Relaxed structures from a DFT study of these cases:
- an O vacancy with 2 N in place of 2 O beside it near the interface of amorphous Al2O3 on amorphous InGaZnO4
- an O vacancy near the interface of amorphous Al2O3 on amorphous InGaZnO4

They can include metastable forms and reference structures, such as a clean host or a free molecule. Learned potentials proposed many of the starting structures, and made any amorphous part.

A periodic cell (Al52Ga20In20N2O155Zn20, charge +3, net moment 1 μB), relaxed in r2SCAN:
269
Lattice="11 0 0 0 11 0 0 0 25.6374" pbc="T T T"
O 7.594 9.489 0.236
O 0.274 9.91 0.232
Ga 8.274 3.759 0.303
Zn 6.986 0.299 0.466
In 2.575 3.94 0.498
Zn 3.604 0.551 0.555
O 5.681 7.234 0.733
Ga 5.697 5.322 1.084
O 8.962 5.315 1.106
In 10.95 6.103 1.147
In 3.527 7.481 1.12
In 9.421 9.069 1.082
O 5.938 3.267 1.185
O 1.363 7.728 1.19
O 3.842 5.372 1.391
O 3.439 9.771 1.415
O 3.14 2.173 1.559
O 9.032 2.619 1.58
Zn 10.937 2.816 1.594
O 0.491 0.923 1.724
Zn 1.564 9.72 1.761
O 5.89 0.356 2.083
O 0.928 4.356 2.147
Ga 5.965 2.103 2.548
O 9.72 7.497 2.543
O 8.94 10.445 2.644
O 6.353 5.579 2.911
Zn 8.443 5.836 2.938
Ga 10.505 0.251 3.107
In 4.682 9.948 3.088
O 4.208 7.816 3.232
Ga 2.98 1.882 3.329
Zn 8.898 2.841 3.487
O 0.598 9.689 3.519
O 1.142 6.533 3.715
O 4.681 2.582 3.843
Ga 10.973 7.923 3.823
O 7.202 1.987 3.921
Zn 4.954 4.602 3.901
Ga 1.397 4.656 3.907
O 3.227 0.185 3.986
O 9.238 4.556 4.25
O 1.767 2.756 4.341
In 6.019 7.36 4.276
O 6.296 9.426 4.271
O 10.063 1.464 4.376
Zn 2.904 7.02 4.428
In 7.769 10.93 4.429
O 3.199 5.048 4.593
Zn 1.931 10.214 4.914
O 7.899 6.877 4.976
Ga 5.729 2.209 5.477
O 6.032 4.083 5.553
O 2.527 8.516 5.606
Zn 0.096 2.478 5.666
O 10.762 7.818 5.688
O 0.752 4.492 5.75
O 9.092 10.08 5.826
In 8.025 4.912 5.852
O 6.716 0.801 6.108
O 5.081 6.754 6.127
In 2.754 3.69 6.232
Zn 10.827 5.948 6.279
O 4.127 2.003 6.538
In 8.709 8.164 6.508
O 1.102 10.468 6.746
Ga 0.941 8.592 6.968
In 3.963 8.099 7.15
Zn 2.721 0.63 7.206
O 9.817 2.168 7.235
O 1.492 2.252 7.162
Zn 5.488 5.077 7.218
O 9.258 6.215 7.294
In 10.09 0.032 7.418
O 6.997 8.74 7.611
O 4.285 10.107 7.624
O 7.512 4.231 7.734
O 3.838 4.25 7.949
O 2.072 7.497 7.901
In 6.409 10.768 7.868
O 10.349 8.797 8.245
In 8.084 2.39 8.492
Ga 4.308 2.505 8.481
O 6.021 1.809 8.628
O 8.364 0.164 8.666
In 0.303 2.82 8.799
Zn 8.69 5.307 8.937
O 5.797 5.758 9.021
O 3.24 0.998 9.139
In 6.57 7.635 9.241
O 10.928 0.782 9.442
Ga 4.071 10.153 9.518
O 9.548 3.712 9.631
O 4.638 8.222 9.595
Zn 1.909 7.559 9.757
Ga 9.966 7.966 9.899
O 1.656 3.741 10.044
O 8.349 6.947 10.083
Zn 1.585 0.267 10.191
Ga 4.515 5.149 10.165
O 4.496 3.28 10.348
O 5.68 10.617 10.282
O 0.264 6.816 10.439
N 2.422 9.533 10.425
In 9.243 0.224 10.638
Zn 5.923 1.612 10.648
O 7.873 1.827 10.703
O 3.054 6.254 10.688
Ga 2.874 2.902 11.234
O 9.686 9.294 11.212
Ga 4.285 7.617 11.405
In 1.14 5.208 11.556
N 2.813 8.972 11.618
O 2.1 1.335 11.705
In 9.108 3.116 11.714
O 5.4 6.044 11.742
Zn 7.429 6.401 11.963
O 10.958 3.588 12.341
O 5.098 1.387 12.402
Zn 5.364 10.509 12.371
O 10.01 1.018 12.525
O 2.855 4.203 12.522
O 8.149 4.755 12.464
O 5.329 8.612 12.56
Ga 0.8 1.391 12.969
Ga 9.638 8.908 13.043
O 8.067 7.887 13.115
Ga 1.931 9.332 13.236
Zn 4.415 4.921 13.275
O 0.392 8.283 13.401
O 0.562 5.65 13.577
Ga 5.955 2.145 13.79
O 7.819 2.304 13.795
O 5.907 3.975 13.991
Ga 6.559 8.554 13.954
O 1.373 10.888 13.952
Al 0.037 4.064 14.14
Al 7.761 4.211 14.1
O 6.432 10.376 14.171
O 0.841 2.496 14.369
O 9.457 9.989 14.516
Al 0.53 6.998 14.631
In 9.266 1.1 14.809
O 3.002 9.149 14.816
O 9.399 3.946 14.888
O 7.428 5.743 15.036
O 4.109 5.865 15.133
O 5.647 7.729 15.379
O 5.382 1.583 15.477
Al 3.646 7.621 15.524
O 1.976 6.853 15.577
O 10.13 7.294 15.62
Al 1.96 10.481 15.656
Al 6.225 0.053 15.785
O 3.07 3.493 15.773
Al 5.792 5.808 15.805
O 0.679 4.357 15.984
Al 2.411 5.122 16.004
Al 9.79 9.066 16.024
Al 1.389 2.583 16.073
Al 8.566 6.587 16.145
O 7.885 0.363 16.311
O 2.262 1.073 16.273
O 8.137 8.374 16.333
O 0.441 9.72 16.322
Al 4.565 2.874 16.445
O 10.469 1.948 16.474
Al 9.718 3.621 16.697
O 5.677 4.256 16.769
O 5.475 9.841 16.825
Al 6.509 8.332 17.005
O 8.884 5.206 17.222
O 7.993 2.895 17.265
O 3.886 7.741 17.335
O 6.677 6.488 17.378
O 2.696 10.174 17.538
Al 7.214 4.426 17.657
Al 7.892 1.245 17.844
O 2.481 5.31 17.778
O 4.257 2.054 17.948
Al 4.162 9.393 17.912
O 1.515 2.667 18.011
Al 0.93 9.649 18.045
Al 2.609 1.139 18.122
Al 2.674 6.929 18.396
O 10.302 3.585 18.483
O 1.34 8.029 18.544
O 10.156 9.178 18.535
O 6.449 0.602 18.641
Al 1.139 4.385 18.629
Al 10.875 1.863 18.651
O 0.894 0.278 18.781
O 9.318 0.904 18.806
O 6.719 8.582 18.756
O 0.104 5.828 18.858
Al 9.443 5.124 19.212
Al 7.188 6.86 19.198
O 8.928 6.917 19.325
Al 10.673 7.517 19.277
O 7.436 4.837 19.356
Al 5.093 1.594 19.476
O 4.515 9.403 19.66
Al 9.449 10.364 19.662
O 3.318 0.918 19.84
Al 6.353 10.049 19.836
O 3.428 6.797 19.968
O 1.873 4.304 20.318
O 0.462 1.971 20.419
O 5.978 2.875 20.436
O 5.92 6.465 20.377
O 7.972 10.245 20.524
Al 0.964 0.246 20.702
Al 6.13 4.689 20.808
Al 4.818 7.823 20.79
O 2.054 9.801 20.835
O 5.541 0.433 20.878
O 9.77 4.773 20.927
Al 3.726 10.539 20.943
O 0.104 7.532 20.996
Al 2.928 5.527 21.082
O 10.441 10.407 21.066
Al 1.296 3.056 21.463
O 6.17 8.863 21.477
O 4.362 4.641 21.64
Al 6.597 1.734 21.812
Al 0.039 5.842 21.818
Al 1.652 8.221 21.787
O 3.586 8.272 22.045
O 8.275 2.397 22.22
O 1.799 6.322 22.173
Al 7.591 9.664 22.15
O 7.186 4.918 22.296
Al 8.873 4.26 22.382
O 0.985 0.528 22.508
O 2.692 2.513 22.486
O 0.424 4.018 22.625
O 3.844 10.971 22.73
Al 4.135 3.438 22.92
Al 10.604 10.274 22.86
O 6.975 0.149 22.996
O 9.055 9.107 22.988
O 5.626 2.512 23.097
O 9.758 5.983 23.081
Al 2.457 0.905 23.282
O 0.762 8.902 23.28
O 5.017 6.47 23.647
Al 6.576 5.8 23.712
Al 4.112 7.923 23.674
Al 5.332 10.834 23.687
Al 8.736 1.78 23.831
Al 9.256 7.497 23.776
O 9.994 0.552 24.17
O 9.318 3.582 24.198
O 7.562 7.203 24.224
Al 0.106 3.939 24.322
O 5.331 9.152 24.276
O 4.064 3.53 24.692
O 2.784 7.993 24.791
O 2.14 0.528 24.928
Al 5.724 2.706 24.983
Al 1.021 8.392 25.014
O 5.2 0.879 25.116
O 7.51 1.999 25.117
O 6.684 4.647 25.09
O 1.008 5.145 25.216
O 10.265 7.657 25.237
Al 6.531 8.249 25.233
O 0.572 2.565 25.324
Al 0.446 0.732 25.467

A periodic cell (Al52Ga20In20N2O155Zn20, charge +4), relaxed in r2SCAN:
269
Lattice="11 0 0 0 11 0 0 0 25.6374" pbc="T T T"
O 7.6 9.493 0.246
Ga 8.251 3.762 0.326
O 0.26 9.918 0.251
Zn 6.986 0.304 0.419
Zn 3.605 0.543 0.528
In 2.575 3.952 0.505
O 5.658 7.26 0.738
O 8.943 5.316 1.136
Ga 5.705 5.354 1.068
In 10.924 6.102 1.125
In 9.417 9.049 1.115
O 5.952 3.279 1.174
In 3.498 7.48 1.163
O 1.335 7.728 1.218
O 3.852 5.368 1.415
O 3.436 9.78 1.401
O 3.155 2.171 1.535
O 9.03 2.624 1.597
Zn 10.933 2.824 1.606
O 0.512 0.938 1.742
Zn 1.573 9.734 1.764
O 5.871 0.344 2.018
O 0.919 4.381 2.144
Ga 5.947 2.078 2.502
O 9.762 7.466 2.589
O 8.989 10.423 2.659
O 6.375 5.596 2.893
Zn 8.468 5.806 2.993
Ga 10.55 0.241 3.124
In 4.701 9.946 3.066
O 4.198 7.841 3.233
Ga 2.974 1.827 3.292
Zn 8.875 2.85 3.5
O 0.652 9.692 3.544
O 4.676 2.553 3.814
Zn 4.975 4.574 3.805
O 1.265 6.545 3.823
Ga 0.065 7.912 3.821
O 7.182 1.964 3.877
Ga 1.454 4.658 3.878
O 3.245 0.153 3.995
In 6.059 7.397 4.21
O 1.732 2.685 4.281
O 9.212 4.535 4.336
O 6.337 9.464 4.255
O 10.005 1.42 4.392
In 7.845 10.934 4.423
O 3.239 4.939 4.563
Zn 3.06 6.979 4.61
Zn 2.007 10.127 4.956
O 7.862 6.854 5.054
Ga 5.771 2.181 5.409
O 6.061 4.056 5.527
Zn 0.047 2.492 5.63
O 0.768 4.423 5.708
O 10.808 7.824 5.694
O 2.579 8.492 5.772
O 4.858 6.799 5.886
O 9.089 10.053 5.876
In 8.004 4.903 5.964
O 6.85 0.872 6.107
In 2.745 3.526 6.119
Zn 10.845 5.926 6.096
O 4.184 1.931 6.494
In 8.776 8.12 6.544
O 1.165 10.407 6.798
Zn 5.223 5.12 6.915
Ga 1.037 8.489 7.043
Zn 2.78 0.559 7.184
O 1.499 2.173 7.159
O 9.831 2.176 7.235
O 9.357 6.143 7.264
In 4.063 8.019 7.345
In 10.187 0.025 7.377
O 4.386 10.129 7.585
O 7.047 8.66 7.658
In 6.518 10.697 7.735
O 3.741 4.177 7.862
O 7.541 4.23 7.883
O 2.139 7.313 7.977
O 10.47 8.749 8.26
Ga 4.374 2.491 8.401
In 8.093 2.347 8.488
O 5.551 6.014 8.546
O 8.432 0.117 8.616
O 6.032 1.718 8.639
In 0.321 2.831 8.754
Zn 8.88 5.259 8.937
O 3.316 1.024 9.123
Zn 2.002 6.004 9.295
In 6.678 7.563 9.334
O 0.004 0.786 9.409
O 4.683 8.349 9.506
Ga 4.227 10.243 9.474
O 9.646 3.662 9.721
O 1.62 4.082 9.948
Ga 10.194 7.919 9.903
O 8.574 6.913 10.032
Ga 4.896 5.213 10.054
Zn 1.683 0.473 10.195
O 4.578 3.391 10.319
O 0.436 6.679 10.397
O 5.749 10.593 10.434
In 9.292 0.143 10.551
N 2.62 9.834 10.63
Zn 5.941 1.583 10.658
O 7.891 1.77 10.653
O 3.39 6.129 10.698
Ga 2.894 3.235 11.14
O 5.974 6.425 11.127
Ga 4.353 7.638 11.244
O 9.824 9.242 11.215
N 2.768 8.976 11.506
O 2.074 1.681 11.619
In 9.089 2.995 11.76
In 0.87 5.232 11.786
Zn 7.807 6.432 11.916
O 10.037 0.928 12.383
O 5.093 1.402 12.41
Zn 5.373 10.494 12.41
O 10.966 3.461 12.477
O 8.287 4.734 12.523
O 2.657 4.321 12.601
O 5.086 8.559 12.676
Ga 0.775 1.46 12.882
O 8.069 7.973 13.096
Ga 9.641 8.996 13.07
Ga 1.895 9.261 13.233
O 0.363 8.254 13.441
O 7.887 2.291 13.736
O 0.083 5.652 13.674
Ga 6.031 2.113 13.755
Zn 4.042 4.379 13.844
O 1.511 10.937 13.793
O 5.912 3.958 13.917
Ga 6.496 8.501 13.917
Al 7.74 4.246 14.126
O 6.441 10.339 14.147
Al 10.872 3.986 14.263
O 0.311 2.177 14.508
O 9.492 10.012 14.588
Al 0.423 6.989 14.701
In 9.329 1.106 14.823
O 2.961 9.146 14.813
O 7.428 5.791 15.044
O 9.28 3.879 15.081
O 4.122 5.886 15.23
O 5.631 7.747 15.398
O 5.453 1.578 15.457
O 1.959 6.775 15.459
Al 3.612 7.621 15.512
O 3.265 3.532 15.551
Al 1.974 10.543 15.574
Al 6.261 0.031 15.761
O 0.815 4.247 15.829
Al 5.803 5.866 15.838
O 10.138 7.332 15.81
Al 2.449 5.08 16
O 2.217 1.147 16.221
Al 1.095 2.469 16.162
Al 8.536 6.619 16.218
Al 9.78 9.116 16.176
O 7.901 0.399 16.325
O 8.1 8.407 16.35
O 0.475 9.8 16.276
Al 4.634 2.858 16.423
O 10.374 1.957 16.726
O 5.688 4.278 16.753
O 5.46 9.861 16.81
Al 9.485 3.55 16.876
Al 6.482 8.36 17.017
O 8.803 5.208 17.292
O 3.816 7.785 17.322
O 7.865 2.897 17.437
O 6.645 6.513 17.41
O 2.713 10.272 17.52
Al 7.127 4.474 17.756
O 2.438 5.314 17.759
Al 7.837 1.214 17.902
O 4.242 2.09 17.924
Al 4.146 9.431 17.908
O 1.487 2.705 18.011
Al 0.956 9.715 17.995
Al 2.599 1.185 18.111
Al 2.631 6.947 18.389
O 10.109 9.226 18.395
O 1.313 8.084 18.5
O 6.384 0.579 18.648
O 10.261 3.629 18.559
Al 10.809 1.877 18.699
Al 1.105 4.406 18.664
O 0.866 0.309 18.777
O 0.081 5.868 18.821
O 6.67 8.606 18.768
O 9.255 0.914 18.881
Al 9.414 5.189 19.242
Al 7.156 6.909 19.247
Al 10.666 7.556 19.238
O 8.909 6.986 19.315
O 7.402 4.915 19.426
Al 5.066 1.625 19.48
O 4.474 9.432 19.663
Al 9.421 10.343 19.651
O 3.301 0.969 19.827
Al 6.311 10.064 19.862
O 3.373 6.82 19.964
O 1.838 4.327 20.331
O 0.436 1.984 20.432
O 5.96 2.911 20.422
O 5.87 6.508 20.407
O 7.949 10.215 20.519
Al 0.937 0.254 20.7
Al 6.092 4.728 20.847
Al 4.765 7.858 20.806
O 2.046 9.829 20.828
O 5.516 0.472 20.887
O 9.749 4.838 20.941
Al 3.703 10.59 20.935
O 0.104 7.562 20.957
O 10.433 10.374 21.04
Al 2.892 5.555 21.098
Al 1.263 3.073 21.48
O 6.118 8.904 21.489
O 4.326 4.663 21.645
Al 6.584 1.77 21.815
Al 0.011 5.888 21.831
Al 1.634 8.248 21.792
O 3.544 8.271 22.068
O 8.265 2.429 22.221
O 1.761 6.342 22.187
Al 7.562 9.678 22.159
O 7.17 4.949 22.312
Al 8.862 4.297 22.401
O 0.953 0.537 22.499
O 2.661 2.531 22.496
O 0.376 4.029 22.629
O 3.814 10.991 22.72
Al 4.106 3.458 22.928
Al 10.578 10.282 22.857
O 6.955 0.171 22.987
O 9.033 9.126 22.988
O 5.611 2.555 23.087
O 9.736 6.022 23.092
Al 2.423 0.915 23.281
O 0.736 8.912 23.285
Al 6.555 5.828 23.724
O 4.99 6.481 23.655
Al 4.083 7.932 23.699
Al 5.308 10.847 23.667
Al 8.735 1.809 23.831
Al 9.229 7.527 23.794
O 9.978 0.564 24.168
O 9.302 3.608 24.212
O 7.535 7.233 24.229
Al 0.093 3.939 24.332
O 5.309 9.172 24.276
O 4.052 3.552 24.695
O 2.759 7.996 24.819
O 2.118 0.528 24.922
Al 5.713 2.725 24.975
Al 1.004 8.408 25.028
O 5.187 0.903 25.084
O 7.502 2.017 25.111
O 6.676 4.675 25.095
O 1.004 5.147 25.212
O 10.245 7.668 25.25
Al 6.51 8.278 25.245
O 0.551 2.565 25.334
Al 0.431 0.735 25.478

A periodic cell (Al52Ga20In20N2O155Zn20, charge +2), relaxed in r2SCAN:
269
Lattice="11 0 0 0 11 0 0 0 25.6374" pbc="T T T"
O 7.591 9.492 0.24
O 0.272 9.913 0.236
Ga 8.266 3.766 0.309
Zn 6.972 0.301 0.474
In 2.568 3.943 0.507
Zn 3.6 0.557 0.571
O 5.671 7.236 0.723
Ga 5.69 5.327 1.096
O 8.951 5.327 1.102
In 3.522 7.489 1.132
In 9.418 9.072 1.099
O 5.936 3.272 1.189
In 10.946 6.107 1.165
O 1.358 7.73 1.179
O 3.833 5.381 1.379
O 3.425 9.772 1.424
O 3.129 2.18 1.574
O 9.029 2.626 1.578
Zn 10.936 2.818 1.614
O 0.478 0.922 1.733
Zn 1.551 9.709 1.782
O 5.842 0.369 2.063
O 0.919 4.367 2.162
Ga 5.95 2.108 2.559
O 9.72 7.497 2.559
O 8.936 10.45 2.654
O 6.347 5.599 2.916
Zn 8.425 5.84 2.942
Ga 10.506 0.244 3.129
In 4.669 9.954 3.103
O 4.207 7.824 3.247
Ga 2.974 1.903 3.354
Zn 8.887 2.832 3.49
O 0.594 9.682 3.54
O 1.158 6.556 3.702
O 7.198 1.968 3.919
O 4.68 2.595 3.857
Zn 4.972 4.619 3.945
Ga 1.388 4.684 3.929
Ga 10.957 7.914 3.867
O 3.207 0.194 3.989
O 9.228 4.553 4.23
O 1.753 2.784 4.348
In 6.008 7.375 4.332
O 6.298 9.437 4.26
O 10.066 1.472 4.384
Zn 2.912 7.032 4.468
In 7.769 10.928 4.463
O 3.201 5.061 4.599
Zn 1.943 10.202 4.946
O 7.894 6.89 5.014
Ga 5.734 2.233 5.504
O 6.064 4.101 5.558
Zn 0.113 2.487 5.675
O 10.756 7.811 5.722
O 2.518 8.505 5.654
O 0.763 4.535 5.778
O 9.096 10.07 5.834
In 8.075 4.926 5.869
O 6.704 0.807 6.13
O 5.05 6.756 6.151
In 2.764 3.738 6.269
Zn 10.914 5.984 6.459
O 4.134 2.057 6.55
In 8.706 8.163 6.569
O 1.091 10.48 6.759
Ga 0.936 8.606 6.994
Zn 2.735 0.658 7.217
O 9.824 2.178 7.236
O 1.499 2.276 7.16
Zn 5.558 5.123 7.276
O 9.271 6.21 7.346
In 3.92 8.041 7.258
In 10.085 0.036 7.43
O 4.208 10.115 7.571
O 7.498 4.245 7.734
O 6.997 8.742 7.662
O 1.977 7.437 7.939
In 6.377 10.77 7.897
O 3.881 4.311 7.965
O 10.32 8.815 8.261
In 8.087 2.399 8.495
Ga 4.321 2.554 8.51
O 6.033 1.852 8.638
O 8.368 0.185 8.668
In 0.301 2.814 8.809
Zn 8.599 5.336 8.985
O 3.246 1.066 9.139
O 5.867 5.82 9.1
In 6.555 7.772 9.391
O 10.957 0.775 9.457
O 4.554 8.18 9.497
Ga 3.997 10.163 9.466
O 9.524 3.725 9.616
Zn 1.894 7.714 9.837
Ga 9.96 7.966 9.915
O 1.651 3.765 10.021
O 8.338 6.976 10.129
O 5.693 10.556 10.083
Zn 1.606 0.22 10.234
Ga 4.518 5.188 10.175
O 4.492 3.317 10.36
O 0.257 6.825 10.441
N 2.474 9.512 10.471
In 9.261 0.23 10.646
Zn 5.945 1.515 10.626
O 7.883 1.813 10.715
O 3.032 6.304 10.702
Ga 2.863 2.916 11.208
O 9.683 9.301 11.226
Ga 4.305 7.626 11.417
In 1.155 5.237 11.536
O 2.087 1.361 11.7
In 9.099 3.144 11.69
O 5.334 5.99 11.806
N 3.233 9.238 11.782
Zn 7.4 6.432 12.006
O 5.84 8.497 12.159
O 5.097 1.276 12.335
O 10.934 3.632 12.32
Zn 5.052 10.347 12.261
O 10.028 1.016 12.544
O 2.816 4.184 12.528
O 8.076 4.736 12.452
Ga 0.82 1.362 12.984
Ga 9.721 8.898 13.046
Ga 2.066 9.348 13.218
Zn 4.398 4.875 13.264
O 8.228 7.793 13.253
O 0.502 8.307 13.356
O 0.587 5.654 13.577
Ga 5.931 2.054 13.725
O 7.797 2.263 13.785
Ga 6.638 8.547 13.855
O 5.865 3.885 13.978
O 1.41 10.87 13.957
Al 0.027 4.07 14.111
Al 7.713 4.153 14.08
O 6.294 10.317 14.119
O 0.821 2.498 14.359
O 9.482 9.984 14.516
Al 0.587 7.024 14.592
In 9.272 1.097 14.781
O 9.385 3.935 14.861
O 3.054 9.155 14.86
O 7.404 5.686 15.028
O 4.106 5.846 15.149
O 5.669 7.719 15.301
O 5.343 1.539 15.435
Al 3.672 7.609 15.527
O 1.994 6.858 15.585
O 10.174 7.293 15.57
Al 6.188 0.012 15.729
Al 1.971 10.467 15.658
O 3.054 3.481 15.769
Al 5.783 5.797 15.804
O 0.663 4.35 15.986
Al 2.409 5.117 15.998
Al 8.612 6.556 16.036
Al 9.806 9.046 16.011
Al 1.377 2.579 16.063
O 7.849 0.348 16.26
O 2.244 1.065 16.276
O 8.167 8.321 16.332
O 0.454 9.701 16.328
Al 4.564 2.851 16.405
O 10.464 1.942 16.471
Al 9.721 3.625 16.674
O 5.675 4.228 16.75
O 5.482 9.813 16.813
Al 6.522 8.308 16.97
O 7.996 2.89 17.242
O 8.878 5.22 17.19
O 3.898 7.729 17.336
O 6.613 6.476 17.376
Al 7.213 4.424 17.626
O 2.705 10.174 17.554
Al 7.88 1.229 17.797
O 2.473 5.303 17.776
O 4.259 2.041 17.924
Al 4.173 9.382 17.904
O 1.507 2.664 18.01
Al 0.938 9.642 18.05
Al 2.607 1.138 18.115
Al 2.677 6.922 18.389
O 10.289 3.586 18.472
O 1.343 8.02 18.547
O 10.16 9.171 18.54
O 6.45 0.596 18.629
Al 10.862 1.858 18.629
Al 1.127 4.381 18.62
O 6.727 8.58 18.733
O 0.886 0.274 18.78
O 9.305 0.89 18.773
O 0.093 5.825 18.855
Al 9.431 5.122 19.206
Al 7.179 6.855 19.171
O 7.435 4.828 19.332
O 8.919 6.91 19.332
Al 10.665 7.511 19.275
Al 5.096 1.591 19.457
O 4.517 9.398 19.655
Al 9.446 10.363 19.653
O 3.317 0.925 19.834
Al 6.356 10.043 19.817
O 3.425 6.792 19.965
O 1.859 4.304 20.316
O 0.446 1.971 20.411
O 5.976 2.872 20.428
O 5.92 6.46 20.365
O 7.969 10.243 20.518
Al 0.957 0.249 20.696
Al 6.13 4.687 20.794
Al 4.818 7.818 20.786
O 2.051 9.805 20.831
O 5.54 0.43 20.866
O 9.765 4.769 20.924
Al 3.727 10.544 20.933
O 0.101 7.531 20.994
Al 2.921 5.522 21.076
O 10.433 10.412 21.064
Al 1.282 3.054 21.459
O 6.17 8.855 21.47
O 4.356 4.636 21.631
Al 6.59 1.732 21.806
Al 0.033 5.842 21.814
Al 1.65 8.222 21.784
O 3.582 8.271 22.041
Al 7.585 9.663 22.143
O 8.269 2.395 22.221
O 1.794 6.319 22.17
O 7.182 4.917 22.29
Al 8.868 4.259 22.381
O 0.982 0.53 22.503
O 2.683 2.514 22.483
O 0.414 4.014 22.628
O 3.84 10.974 22.723
Al 4.127 3.438 22.917
Al 10.598 10.277 22.858
O 6.965 0.147 22.989
O 9.049 9.109 22.986
O 5.619 2.514 23.092
O 9.752 5.988 23.077
Al 2.452 0.906 23.281
O 0.757 8.903 23.279
O 5.013 6.469 23.629
Al 6.571 5.799 23.708
Al 4.108 7.922 23.672
Al 5.325 10.836 23.685
Al 8.731 1.783 23.835
Al 9.252 7.5 23.779
O 9.991 0.555 24.169
O 9.31 3.585 24.198
O 7.556 7.204 24.222
Al 0.099 3.938 24.328
O 5.329 9.153 24.271
O 4.054 3.53 24.69
O 2.783 7.998 24.79
O 2.138 0.537 24.93
Al 5.718 2.711 24.984
Al 1.018 8.395 25.018
O 5.188 0.883 25.109
O 7.502 1.998 25.118
O 6.674 4.645 25.086
O 0.997 5.146 25.223
O 10.257 7.663 25.241
Al 6.529 8.253 25.233
O 0.563 2.566 25.333
Al 0.444 0.734 25.479
